Relaxed structures: Cmcm La3TaO7(110) on R-3m SnSb2Te4(0001)

2 cells of La3TaO7(110) on 6 of SnSb2Te4(0001), with [001] along [10-10]; the film is strained by −3.1% and −3.5% in the plane and +2.6% along its normal. The learned potential PET-MAD placed the film on the substrate, for up to three pairs of terminations. DFT then relaxed up to 6 Å on each side of the interface, with the rest of the substrate held and the rest of the film rigid, and the same atoms of each slab alone.

The interface (36 La, 84 O, 24 Sb, 12 Sn, 12 Ta and 48 Te atoms), relaxed in r2SCAN+rVV10:
216
Lattice="0 7.5049 0 -12.9988 0 0 0 0 61.44" pbc="T T F"
Te -10.831 1.255 6.86
Te -6.498 1.255 6.86
Te -2.165 1.255 6.86
Te -12.997 5.007 6.86
Te -8.664 5.007 6.86
Te -4.331 5.007 6.86
Sb -12.995 0.007 8.525
Sb -8.662 0.007 8.525
Sb -4.329 0.007 8.525
Sb -10.828 3.759 8.525
Sb -6.495 3.759 8.525
Sb -2.162 3.759 8.525
Te -8.668 2.504 10.509
Te -4.335 2.504 10.509
Te -0.002 2.504 10.509
Te -10.834 6.256 10.509
Te -6.501 6.256 10.509
Te -2.168 6.256 10.509
Sn -10.832 1.251 12.382
Sn -6.499 1.251 12.382
Sn -2.167 1.251 12.382
Sn -8.666 5.003 12.382
Sn -4.333 5.003 12.382
Sn 0 5.003 12.382
Te -8.666 0 14.263
Te -4.333 0 14.263
Te 0 0 14.263
Te -10.832 3.752 14.263
Te -6.499 3.752 14.263
Te -2.167 3.752 14.263
Sb -8.666 2.502 16.238
Sb -4.333 2.502 16.238
Sb 0 2.502 16.238
Sb -10.832 6.254 16.238
Sb -6.499 6.254 16.238
Sb -2.167 6.254 16.238
Te -10.832 1.251 17.895
Te -6.499 1.251 17.895
Te -2.167 1.251 17.895
Te -8.666 5.003 17.895
Te -4.333 5.003 17.895
Te 0 5.003 17.895
Te -8.666 0 20.972
Te -4.333 0 20.972
Te 0 0 20.972
Te -10.832 3.752 20.972
Te -6.499 3.752 20.972
Te -2.167 3.752 20.972
Sb -8.666 2.502 22.629
Sb -4.333 2.502 22.629
Sb 0 2.502 22.629
Sb -10.832 6.254 22.629
Sb -6.499 6.254 22.629
Sb -2.167 6.254 22.629
Te -10.832 1.251 24.605
Te -6.499 1.251 24.605
Te -2.167 1.251 24.605
Te -8.666 5.003 24.605
Te -4.333 5.003 24.605
Te 0 5.003 24.605
Sn -8.666 0 26.485
Sn -4.333 0 26.485
Sn 0 0 26.485
Sn -10.832 3.752 26.485
Sn -6.499 3.752 26.485
Sn -2.167 3.752 26.485
Te -4.372 2.542 28.341
Te -12.942 2.516 28.378
Te -8.671 2.531 28.388
Te -10.817 6.248 28.358
Te -6.514 6.264 28.404
Te -2.182 6.257 28.405
Sb -2.223 1.353 30.216
Sb -12.967 5.083 30.299
Sb -6.558 1.343 30.404
Sb -10.809 1.475 30.399
Sb -8.662 5.041 30.438
Sb -4.373 5.049 30.386
Te -0.086 0.115 31.839
Te -4.274 0.1 31.911
Te -2.143 3.793 31.95
Te -8.613 0.041 32.12
Te -6.499 3.785 32.122
Te -10.892 3.864 32.152
O -11.054 5.778 33.818
O -4.702 5.529 34.005
La -5.753 7.096 35.01
La -12.164 7.202 35.067
La -9.406 5.01 35.237
La -2.898 5.016 35.233
O -7.328 5.646 35.703
O -0.756 5.753 35.654
O -3.591 7.222 36.048
O -10.029 7.225 36.104
O -9.635 2.919 36.281
O -3.073 2.94 36.319
O -10.868 5.124 37.408
O -4.367 5.121 37.412
O -5.91 7.404 37.449
O -12.375 7.412 37.513
O -12.405 2.914 37.564
O -5.893 2.912 37.617
La -7.797 1.486 37.692
La -1.302 1.484 37.7
Ta -10.536 3.263 37.973
Ta -4.022 3.28 37.989
Ta -10.483 6.999 38.019
Ta -4.013 7.022 37.968
La -6.897 5.152 38.093
La -0.415 5.158 38.06
O -2.145 6.769 38.398
O -10.249 1.376 38.497
O -3.755 1.376 38.488
O -8.617 6.777 38.454
O -8.633 3.586 38.584
O -2.119 3.575 38.626
O -4.511 6.678 39.843
O -10.94 3.587 39.904
O -4.418 3.589 39.922
O -10.951 6.682 39.895
O -7.511 1.399 39.983
O -1.014 1.384 39.988
O -7.238 5.191 40.406
O -0.728 5.218 40.383
La -11.796 1.41 40.635
La -5.296 1.41 40.635
La -8.546 3.289 41.122
La -2.047 3.289 41.122
La -8.546 7.04 41.121
La -2.047 7.04 41.121
La -11.795 5.163 41.608
La -5.295 5.163 41.608
O -9.816 1.412 41.807
O -3.317 1.412 41.807
O -9.569 5.165 42.169
O -3.07 5.165 42.169
O -12.639 2.981 42.379
O -6.139 2.981 42.379
O -12.636 7.346 42.378
O -6.137 7.346 42.378
O -6.809 5.164 43.836
O -0.31 5.164 43.836
O -8.402 2.989 43.926
O -1.902 2.989 43.926
O -8.401 7.341 43.926
O -1.901 7.341 43.926
La -10.192 1.413 44.12
La -3.692 1.413 44.12
Ta -6.516 3.287 44.325
Ta -0.016 3.287 44.325
Ta -6.515 7.04 44.325
Ta -0.016 7.04 44.325
La -9.338 5.165 44.529
La -2.839 5.165 44.529
O -11.128 3.588 44.722
O -4.629 3.588 44.722
O -11.128 6.739 44.72
O -4.628 6.739 44.72
O -12.719 1.411 44.812
O -6.22 1.411 44.812
O -6.891 3.591 46.273
O -0.392 3.591 46.273
O -6.888 6.735 46.273
O -0.388 6.735 46.273
O -9.96 1.413 46.48
O -3.46 1.413 46.48
O -9.711 5.166 46.843
O -3.212 5.166 46.843
La -7.735 1.41 47.043
La -1.235 1.41 47.043
La -10.985 3.289 47.529
La -4.485 3.289 47.529
La -10.985 7.04 47.529
La -4.486 7.04 47.529
La -7.734 5.163 48.016
La -1.235 5.163 48.016
O -12.255 1.412 48.215
O -5.755 1.412 48.215
O -8.58 2.942 48.716
O -2.081 2.942 48.716
O -12.017 5.153 48.664
O -5.518 5.153 48.664
O -8.567 7.347 48.747
O -2.068 7.347 48.747
O -9.278 5.133 50.123
O -2.779 5.133 50.123
O -10.886 7.331 50.089
O -4.387 7.331 50.089
O -10.901 3.004 50.162
O -4.402 3.004 50.162
La -12.606 1.391 50.567
La -6.107 1.391 50.567
Ta -9.028 3.251 50.608
Ta -2.529 3.251 50.608
Ta -8.979 7.006 50.693
Ta -2.48 7.006 50.693
La -11.72 5.207 50.946
La -5.221 5.207 50.946
O -7.14 3.648 51.085
O -0.641 3.648 51.085
O -7.105 6.66 51.087
O -0.606 6.66 51.087
O -8.655 1.38 51.224
O -2.156 1.38 51.224
O -9.821 6.676 52.395
O -3.321 6.676 52.395
O -9.504 3.54 52.484
O -3.005 3.54 52.484
O -12.233 2.048 52.972
O -5.734 2.048 52.972
La -10.102 1.334 53.374
La -3.602 1.334 53.374
La -7.361 3.464 53.571
La -0.861 3.464 53.571
O -8.484 2.076 54.65
O -1.984 2.076 54.65

The strained slab of Cmcm La3TaO7(110) alone (36 La, 84 O and 12 Ta atoms), relaxed in r2SCAN+rVV10:
132
Lattice="0 7.5049 0 -12.9988 0 0 0 0 34.56" pbc="T T F"
O -11.018 5.908 6.899
O -4.519 5.905 6.899
La -12.136 7.308 7.995
La -5.638 7.305 7.994
La -9.393 5.172 8.211
La -2.893 5.173 8.211
O -7.258 5.858 8.595
O -0.758 5.86 8.595
O -10.007 7.373 9.078
O -3.509 7.373 9.076
O -9.601 3.034 9.237
O -3.1 3.034 9.237
O -10.842 5.229 10.367
O -4.343 5.229 10.366
O -12.378 3.008 10.514
O -5.879 3.008 10.515
O -12.363 7.501 10.466
O -5.864 7.501 10.464
La -7.782 1.571 10.652
La -1.282 1.571 10.652
Ta -10.51 3.363 10.923
Ta -4.01 3.363 10.923
La -6.89 5.249 11.012
La -0.391 5.249 11.012
Ta -10.475 7.107 10.976
Ta -3.976 7.107 10.975
O -8.603 6.866 11.401
O -2.104 6.865 11.4
O -10.23 1.478 11.462
O -3.731 1.478 11.462
O -8.604 3.674 11.544
O -2.105 3.674 11.545
O -7.486 1.49 12.94
O -0.987 1.49 12.94
O -10.912 3.687 12.857
O -4.412 3.687 12.857
O -10.931 6.785 12.857
O -4.434 6.785 12.856
O -7.2 5.294 13.339
O -0.701 5.294 13.339
La -11.769 1.504 13.591
La -5.27 1.504 13.591
La -8.52 3.382 14.077
La -2.02 3.382 14.077
La -8.52 7.133 14.077
La -2.02 7.133 14.077
La -11.768 5.257 14.564
La -5.269 5.257 14.564
O -9.79 1.506 14.763
O -3.29 1.506 14.763
O -9.543 5.258 15.125
O -3.043 5.258 15.125
O -12.612 3.074 15.335
O -6.113 3.074 15.335
O -12.61 7.44 15.333
O -6.11 7.44 15.333
O -6.783 5.257 16.791
O -0.283 5.257 16.791
O -8.375 3.082 16.882
O -1.876 3.082 16.882
O -8.374 7.434 16.882
O -1.875 7.434 16.882
La -10.165 1.506 17.076
La -3.666 1.506 17.076
Ta -12.989 3.381 17.28
Ta -6.489 3.381 17.28
Ta -12.988 7.133 17.281
Ta -6.489 7.133 17.281
La -9.312 5.258 17.484
La -2.813 5.258 17.484
O -11.102 3.682 17.678
O -4.603 3.682 17.678
O -11.101 6.833 17.676
O -4.602 6.833 17.676
O -12.693 1.505 17.767
O -6.193 1.505 17.767
O -6.865 3.685 19.229
O -0.365 3.685 19.229
O -6.861 6.828 19.229
O -0.362 6.828 19.229
O -9.933 1.506 19.436
O -3.434 1.506 19.436
O -9.685 5.26 19.798
O -3.186 5.26 19.798
La -7.708 1.504 19.998
La -1.209 1.504 19.998
La -10.958 3.382 20.485
La -4.459 3.382 20.485
La -10.959 7.133 20.485
La -4.459 7.133 20.485
La -7.708 5.257 20.972
La -1.208 5.257 20.972
O -12.228 1.506 21.171
O -5.729 1.506 21.171
O -11.991 5.246 21.62
O -5.492 5.246 21.62
O -8.554 3.035 21.672
O -2.054 3.035 21.672
O -8.541 7.44 21.702
O -2.041 7.44 21.702
O -10.86 7.425 23.045
O -4.36 7.425 23.045
O -10.874 3.097 23.118
O -4.375 3.097 23.118
O -9.252 5.226 23.078
O -2.752 5.226 23.078
La -12.58 1.484 23.523
La -6.08 1.484 23.523
Ta -9.002 3.344 23.563
Ta -2.502 3.344 23.563
Ta -8.953 7.099 23.649
Ta -2.453 7.099 23.649
La -11.694 5.301 23.902
La -5.195 5.301 23.902
O -7.114 3.742 24.041
O -0.614 3.742 24.041
O -7.079 6.753 24.042
O -0.579 6.753 24.042
O -8.629 1.474 24.18
O -2.129 1.474 24.18
O -9.478 3.633 25.44
O -2.979 3.633 25.44
O -9.794 6.77 25.35
O -3.295 6.77 25.35
O -12.206 2.142 25.928
O -5.707 2.142 25.928
La -10.075 1.428 26.329
La -3.576 1.428 26.329
La -7.334 3.558 26.527
La -0.835 3.558 26.527
O -8.457 2.169 27.605
O -1.958 2.169 27.605

The interface (36 La, 84 O, 24 Sb, 12 Sn, 12 Ta and 48 Te atoms), relaxed in r2SCAN+rVV10:
216
Lattice="0 7.5049 0 -12.9988 0 0 0 0 60.48" pbc="T T F"
Te -10.831 1.255 7.051
Te -6.498 1.255 7.051
Te -2.165 1.255 7.051
Te -12.997 5.007 7.051
Te -8.664 5.007 7.051
Te -4.331 5.007 7.051
Sb -12.995 0.007 8.717
Sb -8.662 0.007 8.717
Sb -4.329 0.007 8.717
Sb -10.828 3.759 8.717
Sb -6.495 3.759 8.717
Sb -2.162 3.759 8.717
Te -8.668 2.504 10.7
Te -4.335 2.504 10.7
Te -0.002 2.504 10.7
Te -10.834 6.256 10.7
Te -6.501 6.256 10.7
Te -2.168 6.256 10.7
Sn -10.832 1.251 12.573
Sn -6.499 1.251 12.573
Sn -2.167 1.251 12.573
Sn -8.666 5.003 12.573
Sn -4.333 5.003 12.573
Sn 0 5.003 12.573
Te -8.666 0 14.454
Te -4.333 0 14.454
Te 0 0 14.454
Te -10.832 3.752 14.454
Te -6.499 3.752 14.454
Te -2.167 3.752 14.454
Sb -8.666 2.502 16.429
Sb -4.333 2.502 16.429
Sb 0 2.502 16.429
Sb -10.832 6.254 16.429
Sb -6.499 6.254 16.429
Sb -2.167 6.254 16.429
Te -10.832 1.251 18.087
Te -6.499 1.251 18.087
Te -2.167 1.251 18.087
Te -8.666 5.003 18.087
Te -4.333 5.003 18.087
Te 0 5.003 18.087
Te -8.666 0 21.163
Te -4.333 0 21.163
Te 0 0 21.163
Te -10.832 3.752 21.163
Te -6.499 3.752 21.163
Te -2.167 3.752 21.163
Sb -8.666 2.502 22.821
Sb -4.333 2.502 22.821
Sb 0 2.502 22.821
Sb -10.832 6.254 22.821
Sb -6.499 6.254 22.821
Sb -2.167 6.254 22.821
Te -10.832 1.251 24.796
Te -6.499 1.251 24.796
Te -2.167 1.251 24.796
Te -8.666 5.003 24.796
Te -4.333 5.003 24.796
Te 0 5.003 24.796
Sn -8.666 0 26.676
Sn -4.333 0 26.676
Sn 0 0 26.676
Sn -10.832 3.752 26.676
Sn -6.499 3.752 26.676
Sn -2.167 3.752 26.676
Te -0.023 2.474 28.547
Te -2.175 6.272 28.514
Te -8.669 2.517 28.566
Te -4.314 2.497 28.591
Te -10.851 6.221 28.58
Te -6.544 6.24 28.569
Sb -10.87 1.173 30.384
Sb -6.492 1.32 30.409
Sb -2.22 1.291 30.46
Sb -8.613 5.012 30.485
Sb -4.124 4.799 30.685
Sb -0.196 4.637 31.068
Te -12.965 7.371 32.033
Te -8.676 0.041 32.071
Te -4.349 7.445 32.054
Te -6.416 3.78 32.193
Te -10.841 3.655 32.385
Te -2.053 3.609 33.128
O -1.134 3.297 34.85
La -6.53 1.208 34.877
La -12.822 1.391 34.999
O -7.746 2.822 35.081
La -9.963 6.39 35.118
La -3.355 6.592 35.215
O -1.259 7.145 35.459
O -7.939 6.884 35.557
O -10.701 1.102 35.806
O -4.228 1.192 35.782
O -10.364 4.441 36.116
O -3.713 4.545 36.137
O -4.942 6.658 37.248
O -6.489 1.391 37.282
O -12.953 1.483 37.274
La -8.333 3.064 37.343
O -11.452 6.637 37.272
La -1.87 3.098 37.446
O -12.993 4.48 37.677
O -6.452 4.466 37.677
Ta -11.029 1.03 37.818
Ta -4.59 1.079 37.77
Ta -11.101 4.807 37.891
Ta -4.589 4.848 37.879
La -7.447 6.687 37.96
La -0.927 6.73 37.971
O -2.704 0.786 38.053
O -9.194 0.8 38.184
O -10.812 2.89 38.305
O -4.295 2.918 38.277
O -9.207 5.148 38.379
O -2.678 5.159 38.431
O -11.597 0.669 39.636
O -5.035 0.701 39.642
O -1.597 2.886 39.828
O -11.424 5.103 39.839
O -4.905 5.123 39.825
O -8.085 2.9 39.875
O -1.313 6.752 40.245
O -7.814 6.733 40.253
La -12.374 2.94 40.477
La -5.875 2.94 40.477
La -9.125 1.065 40.963
La -2.625 1.065 40.963
La -9.125 4.819 40.964
La -2.625 4.819 40.964
La -12.373 6.693 41.451
La -5.874 6.693 41.451
O -10.394 2.942 41.65
O -3.895 2.942 41.65
O -10.147 6.695 42.012
O -3.648 6.695 42.012
O -6.715 1.372 42.22
O -0.216 1.372 42.22
O -6.718 4.511 42.221
O -0.218 4.511 42.221
O -7.388 6.694 43.678
O -0.888 6.694 43.678
O -8.979 1.366 43.769
O -2.48 1.366 43.769
O -8.98 4.519 43.768
O -2.481 4.519 43.768
La -10.77 2.943 43.962
La -4.271 2.943 43.962
Ta -7.094 1.065 44.167
Ta -0.594 1.065 44.167
Ta -7.094 4.817 44.167
Ta -0.595 4.817 44.167
La -9.917 6.695 44.371
La -3.418 6.695 44.371
O -11.706 0.765 44.562
O -5.207 0.765 44.562
O -11.707 5.118 44.564
O -5.207 5.118 44.564
O -6.798 2.941 44.654
O -0.299 2.941 44.654
O -7.466 0.76 46.116
O -0.967 0.76 46.116
O -7.47 5.121 46.115
O -0.971 5.121 46.115
O -10.538 2.943 46.323
O -4.039 2.943 46.323
O -10.29 6.696 46.685
O -3.791 6.696 46.685
La -8.313 2.94 46.885
La -1.814 2.94 46.885
La -11.563 1.065 47.371
La -5.064 1.065 47.371
La -11.563 4.819 47.372
La -5.064 4.819 47.372
La -8.313 6.693 47.858
La -1.813 6.693 47.858
O -12.833 2.942 48.057
O -6.334 2.942 48.057
O -9.288 1.357 48.474
O -2.789 1.357 48.474
O -12.595 6.642 48.461
O -6.096 6.642 48.461
O -9.115 4.431 48.675
O -2.616 4.431 48.675
O -11.482 1.417 49.992
O -4.983 1.417 49.992
O -9.889 6.643 50.008
O -3.39 6.643 50.008
O -11.474 4.51 50.186
O -4.974 4.51 50.186
La -6.754 2.946 50.342
La -0.255 2.946 50.342
Ta -9.578 1.041 50.438
Ta -3.079 1.041 50.438
Ta -9.615 4.8 50.535
Ta -3.116 4.8 50.535
O -7.693 0.72 50.569
O -1.193 0.72 50.569
O -7.708 5.149 51.024
O -1.209 5.149 51.024
La -12.345 6.811 50.952
La -5.845 6.811 50.952
O -9.247 2.88 51.056
O -2.747 2.88 51.056
O -10.266 0.705 52.228
O -3.766 0.705 52.228
O -9.962 4.887 52.521
O -3.462 4.887 52.521
O -12.819 3.203 52.864
O -6.32 3.203 52.864
La -10.739 2.732 53.039
La -4.24 2.732 53.039
O -6.504 6.664 53.196
O -0.004 6.664 53.196
La -7.692 5.064 53.405
La -1.193 5.064 53.405

The strained slab of Cmcm La3TaO7(110) alone (36 La, 84 O and 12 Ta atoms), relaxed in r2SCAN+rVV10:
132
Lattice="0 7.5049 0 -12.9988 0 0 0 0 32" pbc="T T F"
La -6.618 1.217 6.766
La -12.961 1.385 6.758
O -7.811 2.836 6.973
O -1.27 2.938 6.965
La -10.127 6.405 7.07
O -1.131 6.973 7.217
O -8.074 6.888 7.346
La -3.296 6.472 7.413
O -4.433 1.012 7.58
O -10.716 1.113 7.708
O -4.402 4.493 7.784
O -10.461 4.419 8
O -0.001 1.422 9.119
O -6.573 1.384 9.167
La -8.436 3.011 9.224
La -1.878 3.026 9.203
O -11.453 6.602 9.159
O -5.136 6.62 9.278
O -2.79 0.653 9.622
Ta -4.681 1.016 9.629
Ta -4.763 4.726 9.645
O -2.777 5.271 9.643
Ta -11.109 1.024 9.665
O -6.624 4.401 9.725
O -0.046 4.458 9.674
Ta -11.16 4.765 9.801
La -7.572 6.657 9.805
La -0.905 6.72 9.828
O -9.272 0.771 10.107
O -4.281 2.863 10.085
O -10.867 2.86 10.218
O -9.275 5.099 10.275
O -11.721 0.627 11.488
O -4.99 0.712 11.54
O -1.678 2.85 11.693
O -4.807 5.039 11.674
O -8.152 2.849 11.78
O -11.457 5.076 11.752
O -7.845 6.697 12.11
O -1.416 6.667 12.078
La -12.433 2.901 12.348
La -5.934 2.901 12.348
La -9.184 1.025 12.835
La -2.685 1.025 12.835
La -9.184 4.779 12.835
La -2.685 4.779 12.835
La -12.433 6.654 13.322
La -5.933 6.654 13.322
O -10.454 2.902 13.521
O -3.954 2.902 13.521
O -10.207 6.655 13.883
O -3.707 6.655 13.883
O -6.775 1.332 14.091
O -0.275 1.332 14.091
O -6.777 4.471 14.092
O -0.278 4.471 14.092
O -7.447 6.654 15.549
O -0.947 6.654 15.549
O -9.039 1.326 15.64
O -2.539 1.326 15.64
O -9.04 4.479 15.64
O -2.54 4.479 15.64
La -10.829 2.903 15.834
La -4.33 2.903 15.834
Ta -7.153 1.025 16.038
Ta -0.653 1.025 16.038
Ta -7.153 4.778 16.038
Ta -0.654 4.778 16.038
La -9.976 6.655 16.242
La -3.477 6.655 16.242
O -11.766 0.725 16.433
O -5.266 0.725 16.433
O -11.766 5.079 16.435
O -5.267 5.079 16.435
O -6.858 2.901 16.525
O -0.358 2.901 16.525
O -7.526 0.72 17.987
O -1.026 0.72 17.987
O -7.529 5.082 17.987
O -1.03 5.082 17.987
O -10.597 2.903 18.194
O -4.098 2.903 18.194
O -10.349 6.656 18.556
O -3.85 6.656 18.556
La -8.373 2.901 18.756
La -1.873 2.901 18.756
La -11.623 1.025 19.242
La -5.123 1.025 19.242
La -11.623 4.779 19.243
La -5.123 4.779 19.243
La -8.372 6.654 19.73
La -1.873 6.654 19.73
O -12.893 2.902 19.929
O -6.393 2.902 19.929
O -9.347 1.317 20.345
O -2.848 1.317 20.345
O -12.655 6.603 20.332
O -6.155 6.603 20.332
O -9.174 4.392 20.546
O -2.675 4.392 20.546
O -11.542 1.377 21.863
O -5.042 1.377 21.863
O -9.948 6.603 21.879
O -3.449 6.603 21.879
O -11.533 4.471 22.057
O -5.033 4.471 22.057
La -6.814 2.907 22.214
La -0.314 2.907 22.214
Ta -9.637 1.001 22.309
Ta -3.138 1.001 22.309
O -7.752 0.68 22.441
O -1.253 0.68 22.441
Ta -9.674 4.76 22.406
Ta -3.175 4.76 22.406
La -12.404 6.771 22.823
La -5.905 6.771 22.823
O -9.306 2.84 22.927
O -2.807 2.84 22.927
O -7.767 5.109 22.895
O -1.268 5.109 22.895
O -10.325 0.665 24.099
O -3.826 0.665 24.099
O -10.021 4.848 24.392
O -3.522 4.848 24.392
O -12.878 3.163 24.735
O -6.379 3.163 24.735
La -10.799 2.692 24.91
La -4.299 2.692 24.91
O -6.563 6.625 25.067
O -0.064 6.625 25.067
La -7.752 5.025 25.276
La -1.252 5.025 25.276

The interface (36 La, 84 O, 24 Sb, 12 Sn, 12 Ta and 48 Te atoms), relaxed in r2SCAN+rVV10:
216
Lattice="0 7.5049 0 -12.9988 0 0 0 0 64" pbc="T T F"
Te -10.831 1.255 7.734
Te -6.498 1.255 7.734
Te -2.165 1.255 7.734
Te -12.997 5.007 7.734
Te -8.664 5.007 7.734
Te -4.331 5.007 7.734
Sb -12.995 0.007 9.4
Sb -8.662 0.007 9.4
Sb -4.329 0.007 9.4
Sb -10.828 3.759 9.4
Sb -6.495 3.759 9.4
Sb -2.162 3.759 9.4
Te -8.668 2.504 11.383
Te -4.335 2.504 11.383
Te -0.002 2.504 11.383
Te -10.834 6.256 11.383
Te -6.501 6.256 11.383
Te -2.168 6.256 11.383
Sn -10.832 1.251 13.256
Sn -6.499 1.251 13.256
Sn -2.167 1.251 13.256
Sn -8.666 5.003 13.256
Sn -4.333 5.003 13.256
Sn 0 5.003 13.256
Te -8.666 0 15.137
Te -4.333 0 15.137
Te 0 0 15.137
Te -10.832 3.752 15.137
Te -6.499 3.752 15.137
Te -2.167 3.752 15.137
Sb -8.666 2.502 17.112
Sb -4.333 2.502 17.112
Sb 0 2.502 17.112
Sb -10.832 6.254 17.112
Sb -6.499 6.254 17.112
Sb -2.167 6.254 17.112
Te -10.832 1.251 18.77
Te -6.499 1.251 18.77
Te -2.167 1.251 18.77
Te -8.666 5.003 18.77
Te -4.333 5.003 18.77
Te 0 5.003 18.77
Te -8.666 0 21.846
Te -4.333 0 21.846
Te 0 0 21.846
Te -10.832 3.752 21.846
Te -6.499 3.752 21.846
Te -2.167 3.752 21.846
Sb -8.666 2.502 23.504
Sb -4.333 2.502 23.504
Sb 0 2.502 23.504
Sb -10.832 6.254 23.504
Sb -6.499 6.254 23.504
Sb -2.167 6.254 23.504
Te -10.832 1.251 25.479
Te -6.499 1.251 25.479
Te -2.167 1.251 25.479
Te -8.666 5.003 25.479
Te -4.333 5.003 25.479
Te 0 5.003 25.479
Sn -8.666 0 27.359
Sn -4.333 0 27.359
Sn 0 0 27.359
Sn -10.832 3.752 27.359
Sn -6.499 3.752 27.359
Sn -2.167 3.752 27.359
Te -8.66 2.446 29.174
Te -10.841 6.241 29.216
Te -4.331 2.471 29.313
Te -0.007 2.494 29.298
Te -6.515 6.228 29.261
Te -2.154 6.278 29.267
Sb -4.343 5.144 31.143
Sb -6.525 1.297 31.169
Sb -12.937 4.972 31.242
Sb -8.724 5.148 31.197
Sb -10.79 1.221 31.321
Sb -2.137 1.315 31.314
Te -6.514 3.855 32.76
Te -4.378 0.036 32.867
Te -10.84 3.734 32.94
Te -2.152 3.861 32.878
Te -12.923 7.501 32.935
Te -8.697 0.001 33.053
O -8.928 1.509 34.752
O -2.367 1.213 34.873
La -7.044 2.313 35.818
La -0.647 2.299 35.756
La -9.975 0.238 36.332
La -3.388 0.107 36.394
O -11.645 1.583 36.521
O -5.126 1.474 36.56
O -7.945 0.719 37.353
O -1.371 0.723 37.447
O -7.284 3.587 37.625
O -0.852 3.578 37.61
O -10.225 0.411 38.727
O -8.669 5.823 38.733
O -2.175 5.843 38.747
O -3.692 0.435 38.851
O -10.123 3.615 38.939
O -3.634 3.631 38.937
La -11.986 2.115 38.956
La -5.454 2.104 38.979
Ta -8.268 0.191 39.271
Ta -1.739 0.193 39.328
Ta -8.239 4.007 39.291
Ta -1.745 4.011 39.285
La -11.159 5.764 39.521
La -4.676 5.766 39.503
O -6.409 7.389 39.613
O -12.874 7.4 39.699
O -8.047 2.062 39.79
O -1.537 2.079 39.827
O -12.873 4.243 39.946
O -6.373 4.228 39.976
O -8.68 4.302 41.231
O -2.184 4.307 41.237
O -8.736 7.383 41.16
O -2.166 7.398 41.237
O -11.732 2.043 41.36
O -5.247 2.026 41.37
O -11.459 5.867 41.729
O -4.964 5.887 41.711
La -9.524 2.093 41.972
La -3.024 2.093 41.972
La -12.774 0.218 42.458
La -6.274 0.218 42.458
La -12.773 3.972 42.459
La -6.274 3.972 42.459
La -9.523 5.846 42.946
La -3.023 5.846 42.946
O -7.544 2.095 43.145
O -1.044 2.095 43.145
O -7.297 5.847 43.507
O -0.797 5.847 43.507
O -10.364 0.524 43.715
O -3.865 0.524 43.715
O -10.367 3.663 43.716
O -3.867 3.663 43.716
O -11.036 5.846 45.173
O -4.537 5.846 45.173
O -12.628 0.519 45.264
O -6.129 0.519 45.264
O -12.629 3.671 45.263
O -6.13 3.671 45.263
La -7.92 2.095 45.457
La -1.42 2.095 45.457
Ta -10.742 0.218 45.662
Ta -4.243 0.218 45.662
Ta -10.743 3.97 45.662
Ta -4.244 3.97 45.662
La -7.066 5.847 45.866
La -0.567 5.847 45.866
O -10.447 2.094 46.149
O -3.948 2.094 46.149
O -8.856 4.271 46.059
O -2.357 4.271 46.059
O -8.856 7.422 46.057
O -2.356 7.422 46.057
O -11.119 4.274 47.61
O -4.619 4.274 47.61
O -11.115 7.417 47.611
O -4.616 7.417 47.611
O -7.687 2.095 47.817
O -1.188 2.095 47.817
O -7.439 5.849 48.18
O -0.94 5.849 48.18
La -11.962 2.093 48.38
La -5.463 2.093 48.38
La -8.713 0.218 48.866
La -2.213 0.218 48.866
La -8.713 3.972 48.866
La -2.213 3.972 48.866
La -11.962 5.846 49.353
La -5.462 5.846 49.353
O -9.983 2.095 49.552
O -3.483 2.095 49.552
O -9.745 5.805 49.977
O -3.246 5.805 49.977
O -12.765 0.552 50.106
O -6.266 0.552 50.106
O -12.802 3.638 50.067
O -6.302 3.638 50.067
O -8.595 0.487 51.39
O -2.095 0.487 51.39
O -6.93 5.822 51.477
O -0.431 5.822 51.477
O -8.598 3.635 51.578
O -2.099 3.635 51.578
La -10.308 2.006 51.788
La -3.808 2.006 51.788
Ta -6.733 3.932 51.971
Ta -0.234 3.932 51.971
Ta -6.728 0.236 52.059
Ta -0.228 0.236 52.059
La -9.524 5.843 52.363
La -3.024 5.843 52.363
O -11.337 7.376 52.422
O -4.837 7.376 52.422
O -11.281 4.182 52.453
O -4.781 4.182 52.453
O -12.792 2.081 52.558
O -6.292 2.081 52.558
O -7.61 7.299 53.735
O -1.111 7.299 53.735
O -7.126 4.445 53.831
O -0.627 4.445 53.831
O -9.858 5.154 54.835
O -3.359 5.154 54.835
La -11.611 3.809 54.924
La -5.112 3.809 54.924
La -7.86 5.919 55.521
La -1.36 5.919 55.521
O -12.72 4.826 56.416
O -6.221 4.826 56.416
